Relaxed surfaces of MoZr2Si2 (P4/mbm)

Miller indices refer to the conventional cell with roughly a = 6.8 Å, c = 3.7 Å. A slab's termination, or an adsorbate's site, needn't be the most stable one. Unless it was free, the lattice is the bulk crystal's, which may come from another functional.

A (201) slab (10 Mo, 20 Si and 20 Zr atoms), relaxed in r2SCAN:
50
Lattice="6.7149 0 0 0 10.136 0 0 0 26.341" pbc="T T F"
Si 4.292 3.437 7.477
Si 5.78 8.505 7.477
Zr 4.489 0.649 7.924
Zr 5.584 5.717 7.924
Mo 6.652 2.984 8.387
Mo 3.421 8.052 8.387
Zr 1.177 0.01 8.567
Si 2.448 2.353 8.568
Zr 2.18 5.078 8.567
Si 0.91 7.421 8.568
Si 5.877 1.206 10.046
Si 4.195 6.275 10.046
Zr 4.492 3.467 10.307
Zr 5.581 8.536 10.307
Mo 3.359 0.606 10.603
Mo 6.713 5.674 10.603
Zr 1.195 2.822 11.017
Zr 2.162 7.89 11.017
Si 0.858 0.059 11.295
Si 2.499 5.127 11.295
Si 5.866 4.028 12.528
Si 4.207 9.096 12.528
Zr 5.558 1.251 12.808
Zr 4.514 6.319 12.808
Mo 3.357 3.463 13.17
Mo 0 8.531 13.17
Zr 2.201 0.608 13.533
Zr 1.157 5.676 13.533
Si 0.849 2.899 13.813
Si 2.508 7.967 13.813
Si 4.216 1.8 15.046
Si 5.857 6.868 15.046
Zr 5.519 4.105 15.324
Zr 4.553 9.173 15.324
Mo 0.002 1.252 15.738
Mo 3.356 6.32 15.738
Zr 2.223 3.459 16.034
Zr 1.134 8.527 16.034
Si 2.52 0.652 16.295
Si 0.837 5.72 16.295
Zr 4.535 1.849 17.774
Si 4.267 4.573 17.773
Zr 5.538 6.917 17.774
Si 5.805 9.641 17.773
Mo 0.063 3.943 17.954
Mo 3.294 9.011 17.954
Zr 1.131 1.21 18.417
Zr 2.226 6.278 18.417
Si 2.423 3.49 18.864
Si 0.935 8.558 18.864

A (211) slab (20 Mo, 40 Si and 40 Zr atoms), relaxed in r2SCAN:
100
Lattice="10.136 0 0 -4.4485 14.3409 0 0 0 26.7761" pbc="T T F"
Mo 0.679 0.219 8.074
Si 7.406 6.647 8.308
Si 6.237 10.079 8.347
Si 0.083 13.816 8.277
Si 3.367 2.923 8.351
Zr -0.085 6.182 8.413
Zr 2.738 13.329 8.43
Si 8.428 1.522 8.684
Zr 5.152 5.225 8.72
Zr -2.125 12.261 8.659
Zr 0.566 2.973 8.848
Si 1.114 8.715 8.796
Zr 3.489 10.066 8.84
Si 5.2 12.228 8.768
Mo 8.021 4.105 8.915
Si 2.334 5.006 8.872
Mo 0.764 11.284 8.905
Zr 5.678 1.838 9.192
Zr -1.607 8.997 9.2
Mo 2.566 0.779 9.577
Mo 5.749 8.061 9.88
Zr 2.83 7.092 10.529
Zr 5.611 14.217 10.636
Si 7.345 0.347 10.742
Si 0.084 7.512 10.732
Si 6.255 3.893 10.78
Si -1.024 11.06 10.779
Mo 0.604 4.912 10.995
Zr 7.896 6.165 10.982
Mo 3.43 12.068 10.973
Zr 0.591 13.332 10.975
Zr 3.481 3.715 11.108
Zr 6.316 10.869 11.092
Si 1.202 2.308 11.309
Si 5.128 5.96 11.342
Si 4.049 9.484 11.316
Si -2.17 13.111 11.32
Zr 1.258 9.887 11.447
Zr 8.548 2.719 11.457
Mo -1.605 8.945 12.218
Mo 5.738 1.793 12.253
Zr 2.837 0.813 12.97
Zr 5.675 7.98 13.004
Si 0.066 1.174 13.116
Si -1.046 4.767 13.082
Si 2.899 8.335 13.093
Si 1.793 11.931 13.083
Zr 0.604 6.995 13.294
Zr 3.454 14.163 13.315
Mo 3.463 5.791 13.388
Mo -3.829 12.961 13.388
Zr 6.322 4.586 13.482
Zr -0.976 11.759 13.462
Si 4.028 3.246 13.684
Si 7.973 6.814 13.694
Si 6.86 10.407 13.66
Si 0.685 13.991 13.693
Zr 1.252 3.601 13.772
Zr 4.089 10.768 13.806
Mo 1.188 9.788 14.523
Mo 8.532 2.636 14.558
Zr 5.669 1.694 15.329
Zr -1.621 8.862 15.319
Si 1.799 5.621 15.434
Si 2.878 2.097 15.46
Si 5.725 9.273 15.468
Si 4.648 12.811 15.456
Zr 0.61 0.712 15.684
Zr 3.445 7.866 15.668
Zr -0.969 5.416 15.794
Mo 6.323 6.669 15.781
Zr 1.887 12.59 15.801
Mo -0.952 13.854 15.803
Si 7.951 0.521 15.997
Si 6.843 4.069 16.044
Si 0.672 7.688 15.996
Si -0.418 11.234 16.035
Zr -3.133 11.705 16.141
Zr 4.096 4.489 16.247
Mo 1.178 3.52 16.896
Mo 4.36 10.802 17.199
Zr 8.533 2.584 17.576
Zr 1.249 9.743 17.585
Mo 6.163 0.298 17.872
Zr 3.438 1.515 17.936
Si 4.593 6.575 17.904
Mo -1.095 7.477 17.861
Zr 6.36 8.608 17.928
Si 5.812 2.866 17.98
Si -2.722 13.694 18.008
Zr 1.775 6.356 18.056
Si -1.501 10.059 18.092
Zr 4.604 13.661 18.117
Zr -0.26 12.593 18.346
Si 0.69 1.502 18.429
Zr 7.012 5.399 18.364
Si 3.56 8.658 18.425
Si -0.479 4.934 18.469
Si 2.396 12.106 18.5
Mo 6.248 11.362 18.702

A (111) slab (16 Mo, 32 Si and 32 Zr atoms), relaxed in r2SCAN:
80
Lattice="9.4963 0 0 0 12.1585 0 0 0 26.8605" pbc="T T F"
Si 1.201 10.225 7.616
Si 3.547 10.225 7.616
Zr 2.374 0.611 8.072
Zr 7.122 6.918 8.129
Si 2.374 3.368 8.16
Si 7.122 9.544 8.238
Zr 5.422 11.507 9.027
Zr 8.822 11.507 9.027
Zr 0.697 5.333 9.09
Zr 4.051 5.333 9.09
Mo 4.814 8.565 9.107
Mo 9.431 8.565 9.107
Mo 0.059 2.477 9.19
Mo 4.689 2.477 9.19
Si 7.122 1.557 9.375
Si 2.374 7.581 9.376
Zr 7.122 4.167 10.025
Zr 2.374 10.206 10.131
Si 1.177 0.539 10.496
Si 3.572 0.539 10.496
Si 5.913 6.633 10.479
Si 8.331 6.633 10.479
Zr 2.374 3.029 10.901
Zr 7.122 9.12 10.94
Si 2.374 5.718 11.186
Si 7.122 11.796 11.162
Zr 5.471 1.73 11.908
Zr 8.773 1.73 11.908
Mo 0.004 4.742 11.904
Mo 4.744 4.742 11.904
Zr 0.725 7.784 11.95
Zr 4.023 7.784 11.95
Mo 4.755 10.83 11.935
Mo 9.49 10.83 11.935
Si 7.122 3.849 12.662
Si 2.374 9.903 12.727
Zr 2.374 0.404 13.026
Zr 7.122 6.497 13.008
Si 1.162 2.888 13.421
Si 3.587 2.888 13.421
Si 5.91 8.966 13.439
Si 8.335 8.966 13.439
Zr 7.122 11.45 13.834
Zr 2.374 5.356 13.853
Si 7.122 1.951 14.134
Si 2.374 8.005 14.199
Mo 0.007 1.024 14.925
Mo 4.742 1.024 14.925
Zr 5.473 4.07 14.911
Zr 8.771 4.07 14.911
Mo 4.752 7.112 14.957
Mo 9.492 7.112 14.957
Zr 0.723 10.124 14.952
Zr 4.025 10.124 14.952
Si 2.374 0.057 15.698
Si 7.122 6.136 15.674
Zr 2.374 2.734 15.921
Zr 7.122 8.825 15.959
Si 1.165 5.22 16.382
Si 3.583 5.22 16.382
Si 5.925 11.315 16.364
Si 8.32 11.315 16.364
Zr 7.122 1.648 16.73
Zr 2.374 7.687 16.835
Si 7.122 4.273 17.484
Si 2.374 10.297 17.486
Mo 4.807 9.377 17.67
Mo 9.437 9.377 17.67
Zr 0.674 0.347 17.833
Zr 4.074 0.347 17.833
Mo 0.066 3.289 17.754
Mo 4.682 3.289 17.754
Zr 5.445 6.521 17.771
Zr 8.799 6.521 17.771
Si 2.374 2.31 18.622
Zr 2.374 4.936 18.731
Si 7.122 8.486 18.701
Zr 7.122 11.243 18.788
Si 5.95 1.628 19.245
Si 8.295 1.628 19.245

A (221) slab (12 Mo, 24 Si and 24 Zr atoms), relaxed in r2SCAN with the first 24 atoms held:
60
Lattice="9.4963 0 0 4.7482 8.9551 0 0 0 27.0586" pbc="T T F"
Si 2.374 0.084 11.488
Si 7.122 4.538 11.526
Zr 5.46 6.788 11.507
Zr 8.785 6.788 11.507
Zr 7.122 1.933 12.11
Mo 4.748 3.92 12.513
Mo 9.496 3.92 12.513
Si 10.661 8.398 12.513
Si 13.08 8.398 12.513
Zr 11.87 5.907 12.917
Zr 0.711 1.052 13.52
Zr 4.037 1.052 13.52
Si 2.374 3.302 13.501
Si 7.122 7.756 13.539
Zr 7.122 5.152 14.123
Si 5.913 2.661 14.526
Si 8.331 2.661 14.526
Mo 4.748 7.139 14.526
Mo 9.496 7.139 14.526
Zr 7.122 0.17 14.93
Zr 4.037 4.271 15.533
Zr 10.208 4.271 15.533
Si 11.87 6.521 15.514
Si 2.374 2.02 15.552
Si 11.87 6.978 7.547
Zr 2.374 4.428 8.234
Si 1.178 1.932 8.488
Si 3.57 1.932 8.488
Mo 4.619 6.545 8.681
Mo 9.625 6.545 8.681
Zr 7.122 8.444 8.981
Si 7.122 5.762 9.159
Si 7.122 1.386 9.421
Zr 5.451 3.527 9.571
Zr 8.793 3.527 9.571
Zr 11.87 7.707 10.097
Mo 4.738 0.64 10.426
Mo 9.506 0.64 10.426
Si 3.593 5.177 10.53
Si 10.651 5.177 10.53
Zr 2.374 2.686 10.931
Zr 7.122 8.374 16.155
Si 5.918 5.864 16.504
Si 8.326 5.864 16.504
Mo 4.744 1.418 16.553
Mo 9.501 1.418 16.553
Zr 7.122 3.379 16.913
Zr 4.067 7.509 17.455
Zr 10.178 7.509 17.455
Si 7.122 0.702 17.59
Si 11.87 5.301 17.884
Zr 2.374 2.607 18.117
Mo 4.802 4.46 18.349
Mo 9.442 4.46 18.349
Si 1.191 0.122 18.643
Si 3.558 0.122 18.643
Zr 7.122 6.509 18.821
Zr 5.45 1.934 19.277
Zr 8.794 1.934 19.277
Si 7.122 3.989 19.655

A (310) slab (10 Mo, 20 Si and 20 Zr atoms), relaxed in r2SCAN:
50
Lattice="3.7964 0 0 0 21.2344 0 0 0 24.5357" pbc="T T F"
Si 0 18.882 7.6
Zr 1.898 12.818 7.679
Si 0 6.819 7.824
Si 0 1.618 7.906
Zr 1.898 8.777 7.904
Mo 0 4.211 8.246
Mo 0 14.858 8.175
Zr 1.898 20.691 8.296
Si 0 10.7 8.39
Zr 1.898 17.208 8.477
Zr 1.898 5.964 9.614
Si 0 12.793 9.632
Zr 1.898 2.544 9.769
Si 0 0.508 10.064
Mo 0 8.503 10.063
Si 0 16.484 10.206
Mo 0 19.096 10.213
Zr 1.898 10.995 10.501
Zr 1.898 14.444 10.548
Si 0 4.186 10.713
Si 0 6.371 11.697
Zr 1.898 20.924 11.805
Zr 1.898 17.392 12.059
Si 0 10.104 12.166
Mo 0 2.123 12.268
Mo 0 12.741 12.268
Si 0 15.377 12.37
Zr 1.898 8.089 12.477
Zr 1.898 4.558 12.73
Si 0 19.11 12.839
Si 0 0.061 13.823
Zr 1.898 11.037 13.988
Zr 1.898 14.486 14.034
Mo 0 6.385 14.322
Si 0 8.997 14.33
Si 0 3.739 14.472
Mo 0 16.979 14.473
Zr 1.898 1.703 14.766
Si 0 12.688 14.904
Zr 1.898 19.517 14.922
Zr 1.898 8.273 16.059
Si 0 14.782 16.145
Zr 1.898 4.791 16.24
Mo 0 0.036 16.29
Mo 0 10.623 16.36
Si 0 2.629 16.63
Zr 1.898 16.704 16.631
Si 0 18.663 16.711
Si 0 6.6 16.936
Zr 1.898 12.663 16.857
